Relaxed structures from a DFT study of these cases:
- an O vacancy with added S near the interface of amorphous Al2O3 on amorphous InGaZnO4
- an O vacancy near the interface of amorphous Al2O3 on amorphous InGaZnO4

They can include metastable forms and reference structures, such as a clean host or a free molecule. Learned potentials proposed many of the starting structures, and made any amorphous part.

A periodic cell (Al52Ga20In20O157SZn20), relaxed in r2SCAN:
270
Lattice="11 0 0 0 11 0 0 0 25.6374" pbc="T T T"
Ga 8.295 3.698 0.232
O 7.543 9.466 0.217
O 0.336 9.885 0.217
In 2.499 3.87 0.435
O 5.702 7.125 0.641
Zn 6.948 0.246 0.746
Zn 3.546 0.557 0.76
Ga 5.664 5.206 0.929
O 8.96 5.304 1
In 9.423 9.128 0.967
O 5.809 3.154 1.12
In 3.591 7.504 1.077
O 1.427 7.689 1.127
In 10.972 6.144 1.229
O 3.796 5.291 1.314
O 9.092 2.626 1.511
Zn 0.006 2.853 1.601
O 3.358 9.796 1.627
O 0.381 0.926 1.704
O 3.018 2.223 1.702
Zn 1.466 9.565 1.879
O 0.919 4.424 2.177
O 5.887 0.399 2.436
O 9.632 7.617 2.426
O 8.76 10.608 2.424
Zn 8.233 5.973 2.589
Ga 5.904 2.249 2.664
O 6.152 5.339 2.759
Ga 10.373 0.203 3.054
O 4.172 7.587 3.1
Zn 4.312 4.788 3.251
Zn 9.038 2.749 3.406
Ga 2.808 2.073 3.516
O 0.367 9.65 3.542
In 4.261 9.813 3.537
O 0.847 6.695 3.663
O 7.263 2.261 3.913
O 4.588 2.81 3.897
Ga 0.973 4.846 4.04
Ga 10.538 7.933 4.038
O 2.915 0.366 4.116
In 7.313 10.895 4.107
In 5.962 7.123 4.227
O 9.921 4.247 4.277
Zn 2.661 7.144 4.289
O 6.087 9.213 4.281
O 10.178 1.375 4.43
O 7.934 6.47 4.369
O 1.608 3.022 4.519
O 2.987 5.239 4.507
Zn 1.597 10.254 5.018
O 2.918 8.858 5.116
In 8.223 4.603 5.464
O 8.738 10.105 5.47
Ga 5.549 2.425 5.566
O 6.265 0.753 5.802
Zn 10.96 3.17 5.806
O 10.475 7.961 5.866
O 0.809 5.067 6.029
O 6.341 3.976 6.125
O 4.966 6.873 6.074
In 2.686 4.119 6.335
In 9.738 0.678 6.384
O 3.927 2.343 6.57
O 9.186 2.798 6.682
O 0.808 10.843 6.714
In 8.706 8.552 6.875
In 3.878 8.373 6.951
Zn 0.312 6.587 7.074
Zn 2.511 1.058 7.183
O 1.198 2.683 7.314
Zn 5.611 5.513 7.348
S 7.977 6.206 7.253
O 4.04 10.465 7.365
O 1.84 7.866 7.677
In 6.204 10.958 7.72
O 3.939 4.583 7.949
Ga 0.873 9.43 7.944
O 7.011 9.052 8.017
O 8.454 0.443 8.063
O 6.051 2.063 8.511
In 8.074 2.503 8.465
Ga 4.31 2.836 8.51
O 10.144 9.137 8.59
O 10.622 6.28 8.841
O 3.213 1.361 9.092
In 0.282 3.345 9.087
O 4.26 8.405 9.098
Zn 8.816 5.597 9.221
O 5.972 5.994 9.304
Ga 3.815 10.306 9.271
O 1.932 9.953 9.407
O 10.812 1.324 9.621
O 9.266 3.767 9.586
Zn 2.361 7.697 9.675
In 6.362 8.043 9.719
O 5.519 10.684 9.906
In 9.335 10.903 9.96
Zn 1.539 0.713 10.104
O 1.871 4.034 10.114
Ga 10.237 7.766 10.066
O 4.628 3.404 10.392
O 8.394 7.151 10.364
O 7.983 1.48 10.549
Ga 4.816 5.268 10.493
Zn 5.996 1.518 10.565
O 3.361 6.426 10.785
O 0.841 7.373 10.917
O 9.858 9.371 11.236
Ga 2.981 3.018 11.274
O 2.186 1.445 11.726
In 9.143 2.772 11.731
In 1.416 5.495 11.685
O 5.949 8.545 11.908
O 3.413 9.362 11.867
Zn 7.661 6.3 12.044
Ga 4.291 7.562 12.015
O 10.91 3.801 12.056
O 5.551 5.977 12.116
O 5.164 1.325 12.292
Zn 5.05 10.402 12.261
O 8.127 4.497 12.393
O 2.959 4.27 12.585
O 10.167 1.149 12.793
Ga 9.857 8.938 13.026
Ga 0.994 1.28 13.105
O 8.346 7.776 13.244
Ga 2.289 9.099 13.332
Zn 4.432 4.964 13.508
O 3.295 7.318 13.52
O 0.561 8.286 13.556
Ga 5.942 2.059 13.736
O 0.671 5.572 13.714
O 7.808 2.184 13.77
Al 10.995 3.986 13.822
Ga 6.733 8.482 13.759
O 1.544 10.757 13.933
O 6.261 10.227 14.035
O 5.92 3.86 14.085
Al 7.788 4.071 14.073
O 1.033 2.652 14.305
O 9.506 9.936 14.525
Al 0.662 6.951 14.725
In 9.313 1.043 14.793
O 9.507 3.852 14.812
O 7.512 5.593 15.042
O 3.114 9.219 15.11
O 5.769 7.633 15.204
Al 3.684 7.513 15.339
O 5.35 1.461 15.415
O 4.177 5.708 15.395
O 10.216 7.203 15.671
Al 1.956 10.426 15.678
Al 6.198 10.926 15.658
Al 5.883 5.683 15.844
O 2.017 6.762 15.789
O 3.097 3.402 15.851
Al 9.842 8.97 15.981
Al 1.412 2.531 16.086
Al 2.512 5.05 16.134
Al 8.637 6.494 16.119
O 7.848 0.258 16.22
O 2.254 1.004 16.3
O 8.208 8.28 16.348
O 10.558 1.868 16.38
Al 4.617 2.763 16.446
O 0.729 4.256 16.416
O 0.451 9.672 16.39
Al 9.882 3.564 16.658
O 5.773 4.103 16.816
O 5.537 9.766 16.794
Al 6.535 8.246 16.923
O 8.1 2.746 17.19
O 8.935 5.096 17.204
O 6.716 6.422 17.344
O 4.006 7.674 17.302
Al 7.324 4.238 17.634
O 2.725 10.155 17.686
Al 7.928 1.105 17.771
O 4.302 1.917 17.945
O 2.633 5.207 17.9
Al 4.202 9.323 17.852
O 1.543 2.518 18.117
Al 0.971 9.562 18.104
Al 2.638 1.035 18.157
Al 2.777 6.881 18.338
O 10.29 3.453 18.524
Al 1.149 4.305 18.485
O 1.399 7.928 18.563
O 10.214 9.065 18.626
O 6.507 0.517 18.656
Al 10.91 1.776 18.741
O 6.774 8.505 18.711
O 9.349 0.783 18.763
O 0.117 5.726 18.849
O 0.878 0.174 18.879
Al 7.223 6.785 19.132
Al 9.477 5.009 19.212
O 7.477 4.693 19.329
O 8.953 6.798 19.336
Al 10.713 7.405 19.275
Al 5.125 1.482 19.477
O 4.573 9.332 19.635
Al 9.5 10.28 19.685
Al 6.405 9.956 19.796
O 3.357 0.849 19.899
O 3.48 6.751 19.959
O 1.859 4.245 20.299
O 5.968 6.368 20.326
O 0.445 1.875 20.519
O 5.99 2.771 20.454
O 8.007 10.169 20.534
Al 4.867 7.745 20.737
Al 0.99 0.16 20.763
Al 6.164 4.596 20.752
O 5.586 0.32 20.891
O 9.791 4.671 20.944
O 2.08 9.72 20.863
Al 2.956 5.446 21.015
O 0.129 7.425 21.005
Al 3.77 10.433 20.964
O 10.451 10.348 21.125
Al 1.331 3.01 21.449
O 6.229 8.742 21.467
O 4.388 4.549 21.607
Al 6.593 1.623 21.809
Al 0.09 5.736 21.813
Al 1.687 8.128 21.768
O 3.646 8.237 22.009
O 8.262 2.29 22.227
O 1.868 6.253 22.156
Al 7.611 9.584 22.15
O 7.202 4.82 22.268
Al 8.871 4.131 22.358
O 2.71 2.427 22.476
O 1.031 0.4 22.587
O 0.489 3.974 22.635
O 3.89 10.905 22.774
Al 4.152 3.353 22.895
Al 10.631 10.188 22.897
O 7.009 0.07 23.036
O 9.075 9.035 23.01
O 5.602 2.353 23.123
O 9.818 5.888 23.104
Al 2.502 0.841 23.322
O 0.786 8.796 23.275
O 5.04 6.388 23.605
Al 4.162 7.861 23.625
Al 6.605 5.732 23.664
Al 8.681 1.638 23.843
Al 9.308 7.413 23.766
Al 5.362 10.78 23.765
O 10 0.483 24.202
O 9.312 3.49 24.162
O 7.599 7.126 24.193
O 5.369 9.071 24.248
Al 0.078 3.954 24.309
O 4.052 3.45 24.671
O 2.855 7.995 24.765
O 2.195 0.563 24.996
Al 5.689 2.552 25.003
O 6.702 4.565 25.041
Al 1.068 8.343 25.007
O 7.492 1.914 25.152
O 0.962 5.155 25.224
O 10.29 7.639 25.227
Al 6.566 8.18 25.197
O 5.19 0.75 25.258
O 0.603 2.576 25.306
Al 0.47 0.722 25.483

A periodic cell (Al52Ga20In20O157SZn20), relaxed in r2SCAN:
270
Lattice="11 0 0 0 11 0 0 0 25.6374" pbc="T T T"
O 7.572 9.48 0.192
O 0.267 9.917 0.226
Ga 8.288 3.737 0.281
In 2.561 3.945 0.476
O 5.673 7.2 0.612
Zn 6.937 0.242 0.676
Zn 3.545 0.525 0.661
Ga 5.682 5.315 1.03
O 8.973 5.328 1.009
In 9.402 9.083 1.034
In 10.947 6.141 1.145
In 3.559 7.514 1.071
O 1.377 7.72 1.12
O 5.836 3.222 1.159
O 3.832 5.381 1.303
O 3.063 2.194 1.61
O 9.063 2.676 1.603
Zn 10.964 2.894 1.625
O 3.309 9.802 1.575
O 0.377 0.97 1.724
Zn 1.435 9.642 1.842
O 0.916 4.468 2.153
O 5.767 0.251 2.309
O 8.752 10.594 2.434
Ga 5.76 2.082 2.537
O 9.61 7.528 2.509
O 6.394 5.612 2.796
Zn 8.415 5.8 2.845
Ga 10.32 0.311 3.061
O 4.271 7.697 3.081
Ga 2.813 2.014 3.404
Zn 8.808 2.89 3.508
O 0.338 9.726 3.471
In 4.223 9.883 3.473
O 1.019 6.713 3.692
O 7.147 2.019 3.758
O 4.567 2.644 3.859
Zn 4.961 4.675 3.861
Ga 1.296 4.866 3.948
Ga 10.688 7.969 3.961
O 2.846 0.355 4.134
In 7.349 10.887 4.125
O 9.326 4.596 4.182
O 1.598 2.992 4.329
Zn 2.848 7.105 4.266
In 5.994 7.33 4.285
O 10.062 1.465 4.471
O 3.184 5.166 4.493
O 5.958 9.402 4.483
O 7.873 6.97 5.034
Zn 1.521 10.212 5.021
O 2.873 8.851 5.075
O 6.235 4.221 5.286
Ga 5.773 2.442 5.449
O 8.727 10.021 5.473
Zn 0.117 2.912 5.661
O 10.622 8.109 5.758
O 0.833 4.88 5.869
In 8.215 5.054 5.861
O 6.647 0.919 5.951
O 4.893 6.896 6.081
In 2.797 4.014 6.3
In 9.734 0.502 6.462
O 4.222 2.366 6.577
In 8.658 8.226 6.647
Zn 0.3 6.524 6.706
O 0.762 10.716 6.727
In 3.751 8.396 6.903
Zn 2.794 0.965 7.087
O 1.531 2.477 7.122
O 9.778 2.538 7.073
O 4.12 10.461 7.291
O 9.453 6.285 7.386
Zn 5.26 5.746 7.551
O 1.702 7.695 7.613
In 6.339 10.811 7.653
O 6.993 8.79 7.818
Ga 0.768 9.299 7.924
O 3.832 4.513 8.022
S 7.129 4.475 7.953
O 8.445 0.311 8.17
Ga 4.464 2.755 8.527
In 8.171 2.394 8.591
O 6.062 1.77 8.682
O 10.087 9.018 8.672
In 0.324 2.976 8.784
O 4.117 8.375 8.995
O 3.318 1.203 9.145
Zn 8.809 5.502 9.1
Ga 3.841 10.261 9.216
O 5.686 6.255 9.417
O 1.917 9.772 9.358
O 10.944 1.081 9.579
Zn 2.258 7.593 9.585
O 9.546 3.739 9.665
In 6.251 8.211 9.709
O 5.656 10.357 9.845
O 1.715 3.841 10.035
In 9.379 10.862 10.03
Zn 1.638 0.493 10.168
Ga 9.993 7.874 10.192
O 8.327 7.035 10.258
O 4.582 3.422 10.36
O 0.48 6.866 10.366
Ga 4.644 5.27 10.533
Zn 6.106 1.234 10.575
O 8.086 1.455 10.62
O 3.158 6.435 10.849
Ga 2.929 2.938 11.163
O 9.781 9.335 11.358
In 1.244 5.292 11.612
O 2.21 1.361 11.739
In 9.223 2.825 11.744
O 3.382 9.361 11.857
Zn 7.534 6.263 11.986
Ga 4.215 7.52 12.038
O 5.892 8.484 11.994
O 5.426 5.933 12.144
O 5.224 1.22 12.254
O 10.963 3.698 12.292
O 8.115 4.506 12.391
Zn 4.994 10.328 12.417
O 2.923 4.201 12.48
O 10.14 1.058 12.781
Ga 0.958 1.263 13.07
O 8.307 7.731 13.246
Ga 9.805 8.914 13.159
O 0.557 8.262 13.438
Ga 2.289 9.121 13.352
Zn 4.341 4.854 13.519
O 3.243 7.364 13.559
Ga 5.952 2.017 13.705
O 0.703 5.591 13.686
O 7.806 2.169 13.779
Ga 6.699 8.431 13.789
O 1.531 10.746 13.941
O 5.888 3.815 14.048
Al 0.082 4.001 14.074
Al 7.761 4.051 14.063
O 6.265 10.19 14.077
O 1.018 2.526 14.354
O 9.501 9.919 14.644
Al 0.687 6.981 14.675
In 9.323 1.047 14.8
O 9.455 3.828 14.849
O 7.473 5.576 15.042
O 3.152 9.256 15.129
O 5.747 7.608 15.241
O 5.323 1.44 15.39
O 4.134 5.705 15.372
Al 3.663 7.525 15.36
O 10.231 7.23 15.623
Al 1.974 10.446 15.674
Al 6.194 10.924 15.682
O 3.087 3.414 15.84
Al 5.84 5.694 15.843
O 1.993 6.799 15.806
Al 8.665 6.483 16.04
Al 1.423 2.529 16.1
O 0.679 4.271 16.127
Al 2.463 5.061 16.11
Al 9.854 8.966 16.124
O 7.834 0.305 16.233
O 2.267 1.009 16.325
Al 4.608 2.761 16.42
O 8.202 8.227 16.375
O 0.502 9.659 16.385
O 10.543 1.875 16.475
Al 9.829 3.578 16.671
O 5.752 4.101 16.787
O 5.547 9.748 16.808
Al 6.528 8.215 16.946
O 8.081 2.807 17.237
O 8.931 5.146 17.201
O 3.978 7.67 17.314
O 6.645 6.388 17.384
Al 7.287 4.32 17.629
O 2.745 10.172 17.716
Al 7.898 1.154 17.78
O 4.3 1.942 17.939
O 2.542 5.211 17.88
Al 4.206 9.317 17.86
O 1.545 2.584 18.075
Al 1.007 9.588 18.095
Al 2.644 1.063 18.159
Al 2.74 6.883 18.342
O 10.317 3.513 18.504
O 10.178 9.093 18.523
Al 10.885 1.792 18.642
Al 1.153 4.313 18.632
O 1.38 7.955 18.584
O 6.485 0.536 18.651
O 6.756 8.504 18.724
O 0.869 0.21 18.833
O 9.323 0.813 18.757
O 0.116 5.755 18.874
Al 9.46 5.05 19.212
Al 7.208 6.788 19.154
O 7.473 4.739 19.338
O 8.944 6.838 19.341
Al 10.695 7.438 19.273
Al 5.119 1.514 19.477
O 4.56 9.35 19.642
Al 9.476 10.296 19.645
Al 6.385 9.972 19.797
O 3.34 0.892 19.899
O 3.463 6.75 19.957
O 1.865 4.256 20.345
O 0.438 1.92 20.45
O 5.989 2.805 20.448
O 5.952 6.391 20.353
O 7.996 10.181 20.514
Al 0.968 0.205 20.717
Al 6.154 4.624 20.779
Al 4.849 7.766 20.751
O 2.059 9.763 20.84
O 5.573 0.354 20.886
O 9.777 4.709 20.94
O 0.105 7.476 21.001
Al 3.751 10.466 20.953
Al 2.949 5.478 21.057
O 10.445 10.359 21.073
Al 1.292 3.006 21.471
O 6.207 8.78 21.466
O 4.376 4.568 21.623
Al 6.598 1.662 21.808
Al 0.062 5.782 21.814
Al 1.662 8.178 21.766
O 3.613 8.272 22.003
Al 7.595 9.619 22.139
O 8.263 2.337 22.229
O 1.832 6.29 22.158
O 7.188 4.851 22.29
Al 8.87 4.188 22.379
O 0.991 0.472 22.53
O 2.686 2.458 22.49
O 0.442 3.985 22.635
O 3.861 10.942 22.757
Al 4.139 3.367 22.903
Al 10.604 10.239 22.865
O 7 0.111 23.012
O 9.062 9.075 22.987
O 5.606 2.394 23.117
O 9.787 5.936 23.089
Al 2.461 0.86 23.302
O 0.767 8.863 23.267
O 5.022 6.448 23.566
Al 4.14 7.917 23.628
Al 6.573 5.763 23.687
Al 5.349 10.842 23.73
Al 9.275 7.458 23.756
Al 8.687 1.707 23.85
O 9.988 0.528 24.175
O 9.305 3.532 24.181
O 7.573 7.165 24.178
O 5.354 9.136 24.232
Al 0.086 3.943 24.324
O 4.052 3.482 24.669
O 2.822 8.047 24.757
O 2.135 0.538 24.96
Al 5.702 2.647 25.011
Al 1.04 8.401 25.003
O 6.676 4.608 25.074
O 5.19 0.816 25.218
O 7.496 1.955 25.168
O 0.996 5.155 25.196
O 10.264 7.667 25.217
Al 6.55 8.23 25.175
O 0.57 2.582 25.333
Al 0.429 0.749 25.492

A periodic cell (Al52Ga20In20O157SZn20, charge +1, net moment 1 μB), relaxed in r2SCAN:
270
Lattice="11 0 0 0 11 0 0 0 25.6374" pbc="T T T"
O 7.57 9.464 0.221
O 0.269 9.909 0.245
Ga 8.29 3.734 0.299
In 2.567 3.935 0.472
Zn 6.936 0.237 0.661
Zn 3.544 0.516 0.662
O 5.709 7.174 0.678
Ga 5.687 5.286 1.062
O 8.961 5.307 1.094
In 10.932 6.132 1.136
In 3.561 7.49 1.081
O 1.371 7.704 1.13
In 9.402 9.066 1.054
O 5.839 3.213 1.171
O 3.835 5.362 1.317
O 3.081 2.191 1.622
O 9.062 2.646 1.608
Zn 10.962 2.889 1.625
O 3.332 9.794 1.581
O 0.406 0.972 1.737
Zn 1.459 9.624 1.841
O 0.91 4.466 2.166
O 5.806 0.259 2.331
O 8.782 10.588 2.452
Ga 5.755 2.085 2.553
O 9.623 7.514 2.555
O 6.391 5.519 2.873
Zn 8.463 5.763 2.959
Ga 10.355 0.297 3.065
O 4.271 7.677 3.081
Ga 2.787 2.003 3.406
Zn 8.782 2.866 3.492
O 0.373 9.721 3.486
In 4.243 9.854 3.482
O 1.083 6.732 3.73
O 7.104 2.068 3.827
O 4.554 2.654 3.882
Zn 4.971 4.641 3.926
Ga 1.34 4.88 3.93
Ga 10.742 7.968 3.967
O 2.867 0.341 4.118
In 7.355 10.887 4.097
In 6.044 7.304 4.216
O 9.318 4.515 4.282
Zn 2.919 7.088 4.343
O 1.597 2.986 4.372
O 6.018 9.351 4.42
O 10.08 1.464 4.465
O 3.199 5.131 4.542
Zn 1.562 10.199 5.024
O 7.859 6.822 5.096
O 2.917 8.851 5.125
Ga 5.654 2.343 5.481
O 8.722 10.05 5.491
Zn 10.908 3.075 5.602
O 6.144 4.16 5.59
O 0.798 4.898 5.838
O 10.617 8.118 5.773
O 6.513 0.81 5.903
In 8.257 4.899 6.042
O 4.891 6.888 5.982
In 2.655 3.874 6.268
In 9.697 0.601 6.427
O 4.056 2.233 6.567
In 8.636 8.202 6.586
Zn 0.317 6.533 6.693
O 0.774 10.744 6.726
O 9.302 2.792 6.796
In 3.813 8.34 6.95
Zn 2.617 0.881 7.132
O 1.262 2.462 7.13
Zn 5.238 5.374 7.06
O 4.104 10.403 7.338
O 9.471 6.223 7.38
O 1.71 7.691 7.613
In 6.333 10.799 7.659
O 7.032 8.799 7.823
O 3.791 4.431 7.936
Ga 0.756 9.296 7.897
O 8.462 0.417 8.141
S 7.011 4.747 8.408
Ga 4.373 2.687 8.51
O 6.037 1.808 8.607
In 8.098 2.499 8.586
O 10.085 9.049 8.675
In 0.391 3.008 8.926
O 3.253 1.173 9.119
O 4.17 8.333 9.068
Zn 9.011 5.569 9.172
O 5.589 6.236 9.185
Ga 3.85 10.224 9.241
O 1.916 9.729 9.357
O 10.966 1.079 9.563
O 9.583 3.746 9.633
Zn 2.213 7.58 9.572
In 6.317 8.197 9.701
O 5.678 10.39 9.825
In 9.361 10.912 10.001
O 1.794 3.9 10.079
Zn 1.632 0.431 10.207
Ga 9.996 7.954 10.222
O 4.555 3.402 10.331
O 0.411 6.83 10.34
O 8.318 7.108 10.266
Ga 4.595 5.255 10.424
Zn 6.09 1.272 10.542
O 8.065 1.511 10.59
O 3.145 6.433 10.806
Ga 2.951 2.947 11.241
O 9.803 9.412 11.368
In 1.242 5.314 11.646
O 2.192 1.371 11.734
In 9.204 2.811 11.795
O 3.394 9.384 11.825
O 5.447 5.943 11.985
Zn 7.567 6.297 12.001
Ga 4.231 7.543 11.971
O 5.914 8.497 11.955
O 5.206 1.255 12.226
O 10.973 3.678 12.28
O 8.154 4.546 12.386
Zn 5.004 10.352 12.412
O 2.932 4.233 12.525
O 10.13 1.048 12.785
Ga 0.948 1.257 13.078
O 8.324 7.78 13.229
Ga 9.825 8.97 13.177
Ga 2.308 9.121 13.337
O 0.569 8.272 13.419
Zn 4.386 4.933 13.478
O 3.293 7.364 13.512
Ga 5.947 2.055 13.677
O 7.808 2.189 13.73
O 0.638 5.614 13.668
Ga 6.713 8.458 13.783
O 1.548 10.745 13.925
O 5.909 3.859 14.001
Al 0.086 4.002 14.083
Al 7.775 4.08 14.053
O 6.258 10.214 14.053
O 1.028 2.526 14.345
Al 0.669 6.996 14.673
O 9.521 9.942 14.677
In 9.316 1.069 14.813
O 9.451 3.803 14.842
O 7.494 5.606 15.025
O 3.172 9.257 15.096
O 5.759 7.628 15.221
Al 3.684 7.531 15.336
O 5.326 1.47 15.358
O 4.159 5.717 15.354
O 10.236 7.249 15.646
Al 2 10.45 15.663
Al 6.183 10.947 15.666
O 3.095 3.427 15.834
Al 5.861 5.708 15.836
O 2.01 6.802 15.753
Al 1.436 2.536 16.093
O 0.682 4.28 16.085
Al 2.473 5.071 16.092
Al 8.664 6.506 16.059
O 7.818 0.332 16.219
Al 9.87 8.985 16.17
O 2.286 1.018 16.311
Al 4.614 2.776 16.412
O 8.204 8.254 16.371
O 0.536 9.661 16.37
O 10.555 1.88 16.473
Al 9.835 3.581 16.671
O 5.773 4.11 16.763
O 5.549 9.764 16.793
Al 6.535 8.235 16.941
O 8.092 2.808 17.242
O 8.936 5.147 17.192
O 3.984 7.678 17.301
O 6.663 6.405 17.368
Al 7.297 4.319 17.63
O 2.767 10.181 17.7
Al 7.901 1.156 17.781
O 4.32 1.954 17.929
O 2.537 5.225 17.862
Al 4.222 9.321 17.862
Al 2.661 1.073 18.148
O 1.556 2.592 18.061
Al 1.033 9.596 18.079
Al 2.752 6.889 18.341
O 10.331 3.518 18.498
O 10.178 9.098 18.475
Al 10.896 1.793 18.636
Al 1.165 4.316 18.639
O 1.39 7.963 18.576
O 6.492 0.537 18.653
O 9.334 0.808 18.744
O 6.751 8.512 18.72
O 0.884 0.21 18.824
O 0.125 5.758 18.873
Al 9.467 5.057 19.209
Al 7.212 6.795 19.151
O 7.477 4.752 19.333
O 8.952 6.849 19.323
Al 10.706 7.444 19.26
Al 5.131 1.526 19.475
O 4.563 9.354 19.645
Al 9.483 10.29 19.632
Al 6.39 9.977 19.802
O 3.354 0.905 19.887
O 3.469 6.748 19.954
O 1.877 4.252 20.345
O 0.448 1.917 20.441
O 5.96 6.399 20.356
O 6 2.813 20.453
O 8.006 10.175 20.511
Al 0.977 0.201 20.711
Al 6.161 4.632 20.788
Al 4.851 7.77 20.754
O 2.081 9.767 20.847
O 5.579 0.363 20.886
O 9.776 4.72 20.936
Al 3.766 10.488 20.947
O 0.114 7.486 20.991
Al 2.953 5.48 21.061
O 10.459 10.342 21.058
Al 1.296 3.002 21.471
O 6.206 8.788 21.471
O 4.383 4.578 21.635
Al 6.604 1.667 21.817
Al 0.059 5.791 21.808
Al 1.672 8.177 21.769
O 3.616 8.238 22.018
Al 7.6 9.62 22.14
O 8.273 2.339 22.243
O 1.825 6.283 22.158
O 7.196 4.854 22.301
Al 8.881 4.192 22.384
O 0.993 0.47 22.525
O 2.69 2.456 22.495
O 0.427 3.97 22.632
O 3.869 10.935 22.758
Al 4.144 3.368 22.908
Al 10.611 10.234 22.858
O 6.998 0.104 23.017
O 9.067 9.075 22.988
O 5.614 2.401 23.123
O 9.791 5.939 23.09
Al 2.465 0.852 23.3
O 0.77 8.858 23.274
O 5.027 6.433 23.628
Al 4.141 7.901 23.644
Al 6.582 5.751 23.708
Al 5.352 10.82 23.738
Al 9.274 7.459 23.759
Al 8.697 1.708 23.862
O 9.998 0.524 24.182
O 9.309 3.536 24.206
O 7.58 7.157 24.197
Al 0.093 3.929 24.324
O 5.354 9.117 24.26
O 4.058 3.473 24.677
O 2.823 8.036 24.775
O 2.139 0.526 24.96
Al 5.708 2.638 25.013
Al 1.041 8.393 25.011
O 6.69 4.596 25.095
O 5.193 0.806 25.224
O 7.499 1.946 25.176
O 0.994 5.144 25.203
O 10.259 7.659 25.229
Al 6.55 8.206 25.205
O 0.581 2.574 25.343
Al 0.435 0.738 25.496
